Relaxed surfaces of Ga2In3As5 (R3m)

Miller indices refer to the conventional cell with roughly a = 4.2 Å, c = 51.3 Å. A slab's termination, or an adsorbate's site, needn't be the most stable one. Unless it was free, the lattice is the bulk crystal's, which may come from another functional.

A (11-20) slab (25 As, 10 Ga and 15 In atoms), relaxed in r2SCAN+rVV10:
50
Lattice="7.2352 0 0 2.4117 17.119 0 0 0 22.6945" pbc="T T F"
As 7.328 2.433 6.827
As 2.506 9.177 6.8
As 7.333 12.857 6.76
As 4.837 6.09 7.127
As 4.821 16.44 7.131
In 7.507 10.342 7.474
In 5.097 3.531 7.576
In 5.08 13.878 7.553
Ga 2.64 6.958 7.744
Ga 0.22 0.204 7.758
In 1.096 3.299 9.138
In 3.502 10.026 9.114
In 8.308 13.639 9.108
As 5.968 9.18 9.215
As 3.497 12.66 9.203
As 3.523 2.357 9.254
As 1.079 5.944 9.327
Ga 5.922 6.724 9.256
As 8.304 16.287 9.326
Ga 5.897 17.026 9.278
As 7.18 2.397 11.347
In 4.736 3.353 11.347
As 4.752 6.005 11.347
Ga 2.332 6.714 11.347
As 2.36 9.173 11.347
In 7.15 10.133 11.347
As 7.177 12.768 11.347
In 4.692 13.611 11.347
As 4.716 16.273 11.347
Ga 9.554 17.051 11.347
As 3.523 2.357 13.441
As 1.079 5.944 13.367
Ga 5.922 6.724 13.439
As 8.304 16.287 13.368
Ga 5.897 17.026 13.416
As 5.968 9.18 13.48
As 3.497 12.66 13.492
In 1.096 3.299 13.556
In 3.502 10.026 13.581
In 8.308 13.639 13.586
Ga 0.22 0.204 14.937
Ga 2.64 6.958 14.95
In 5.097 3.531 15.118
In 5.08 13.878 15.142
In 7.507 10.342 15.221
As 4.837 6.09 15.567
As 4.821 16.44 15.563
As 7.328 2.433 15.867
As 2.506 9.177 15.895
As 7.333 12.857 15.934

A (0 1 -1 20) slab (25 As, 10 Ga and 15 In atoms), relaxed in r2SCAN+rVV10 with the first 10 atoms held:
50
Lattice="4.1772 0 0 0 29.5754 0 0 0 22.9723" pbc="T T F"
As 0 7.461 11.419
As 0 19.247 11.358
In 2.089 20.781 11.435
Ga 2.089 3.098 11.523
In 2.089 8.995 11.498
Ga 2.089 14.885 11.462
As 0 25.246 11.476
As 0 1.684 11.614
As 0 13.47 11.553
In 2.089 26.784 11.56
As 0 13.262 6.923
As 0 25.11 6.851
As 0 1.503 6.962
As 0 7.247 7.308
As 0 19.068 7.275
In 2.089 26.422 7.622
In 2.089 2.81 7.73
In 2.089 14.565 7.687
Ga 2.089 8.428 7.915
Ga 2.089 20.249 7.884
As 2.089 22.253 9.243
In 0 23.844 9.182
In 0 0.289 9.329
As 2.089 10.425 9.276
In 0 12.011 9.277
Ga 0 6.015 9.444
Ga 0 17.79 9.383
As 2.089 28.299 9.407
As 2.089 16.419 9.517
As 2.089 4.638 9.585
As 2.089 10.654 13.535
As 2.089 16.268 13.483
As 2.089 4.521 13.565
Ga 0 12.03 13.604
In 0 17.835 13.608
As 2.089 22.272 13.626
As 2.089 28.442 13.605
Ga 0 0.241 13.668
In 0 6.099 13.682
In 0 23.857 13.723
Ga 2.089 8.785 15.086
Ga 2.089 26.561 15.131
In 2.089 14.354 15.224
In 2.089 2.582 15.277
In 2.089 20.299 15.317
As 0 7.689 15.812
As 0 25.452 15.844
As 0 1.211 15.937
As 0 12.984 15.883
As 0 18.954 16.021

A (11-23) slab (25 As, 10 Ga and 15 In atoms), relaxed in r2SCAN+rVV10 with the first 18 atoms held:
50
Lattice="7.2352 0 0 -1.2059 17.2459 0 0 0 24.3871" pbc="T T F"
As 6.029 8.38 10.449
In 3.618 9.324 10.564
As 3.618 11.923 10.881
In 1.206 12.874 10.997
As 1.206 15.49 11.316
Ga 6.029 16.229 11.407
As 0 1.405 11.702
In 4.823 2.351 11.818
As 4.823 4.966 12.137
Ga 2.412 5.705 12.227
As 2.412 8.127 12.522
In 0 9.071 12.637
As 0 11.67 12.955
In 4.823 12.621 13.071
As 4.823 15.237 13.39
Ga 2.412 15.976 13.48
As 3.618 1.152 13.775
In 1.206 2.098 13.891
As 0.194 1.976 7.236
As 1.056 15.532 7.396
Ga -0.81 16.896 7.91
As 4.93 5.571 7.979
In 5.195 2.968 8.107
As 2.65 8.729 8.148
As 0.338 12.423 8.477
Ga 2.76 6.397 8.729
In 0.383 9.792 8.892
In 5.257 13.193 9.264
As 4.724 15.758 9.318
Ga 2.269 16.394 9.275
As 3.607 1.595 9.613
In 1.191 2.569 9.617
As 1.166 5.178 10.138
Ga 6.004 5.944 10.16
As 1.167 4.735 14.148
Ga 5.988 5.464 14.296
As 6.039 7.912 14.662
In 3.554 8.747 14.796
As 3.445 11.42 15.01
Ga -0.835 16.119 15.05
In 1.001 12.563 15.235
In 5.203 2.107 15.565
As 1.324 15.142 15.57
Ga 2.76 5.489 15.837
As 0.233 1.009 16.148
As 4.948 4.58 16.356
In 0.443 8.771 16.477
In 5.121 11.346 16.937
As 2.669 7.598 17.036
As 0.348 11.201 17.521

A (10-11) slab (30 As, 12 Ga and 18 In atoms), relaxed in r2SCAN+rVV10 with the first 20 atoms held:
60
Lattice="8.3545 0 0 -2.0886 17.1614 0 0 0 24.6104" pbc="T T F"
As 2.089 9.269 10.779
As 6.266 9.269 10.779
Ga 2.089 6.834 10.95
Ga 6.266 6.834 10.95
As 0 16.498 11.478
As 4.177 16.498 11.478
In 0 13.87 11.663
In 4.177 13.87 11.663
As 0 6.176 12.205
As 4.177 6.176 12.205
In 0 3.548 12.39
In 4.177 3.548 12.39
As 2.089 12.998 12.934
As 6.266 12.998 12.934
In 2.089 10.387 13.118
In 6.266 10.387 13.118
As 2.089 2.683 13.66
As 6.266 2.683 13.66
Ga 2.089 0.249 13.832
Ga 6.266 0.249 13.832
As 0.843 9.018 6.933
As 3.353 9.039 6.954
In 6.266 3.054 7.759
Ga 0.108 6.958 7.934
As -1.261 16.445 7.942
As 1.266 16.438 7.946
Ga 4.092 6.979 7.953
In 1.969 14.021 8.507
In 6.378 14.035 8.512
As 6.274 5.957 8.596
As 2.101 5.727 8.709
As 4.177 12.798 9.165
In 0.039 9.905 9.349
As -0.008 12.56 9.297
In 2.091 3.158 9.377
In 4.129 10.038 9.353
As -0.274 2.457 9.955
As 4.456 2.455 9.957
Ga 0.066 0.04 10.254
Ga 4.112 0.039 10.256
As 0.028 9.475 14.417
As 4.149 9.476 14.414
Ga -0.009 6.96 14.597
Ga 4.188 6.96 14.593
As 2.095 16.553 14.964
As 6.261 16.615 14.963
In 2.091 13.739 15.483
In 6.256 13.929 15.49
As 6.266 6.541 15.884
As 2.09 6.559 15.87
In 6.258 3.941 16.035
In 2.096 3.961 16.026
Ga 4.19 1.223 16.423
In -0.677 10.97 16.442
In 4.854 10.968 16.444
Ga -0.015 1.252 16.476
As 0.012 13.418 16.989
As 4.158 13.409 17.003
As 4.17 3.144 17.605
As 0.006 3.188 17.621
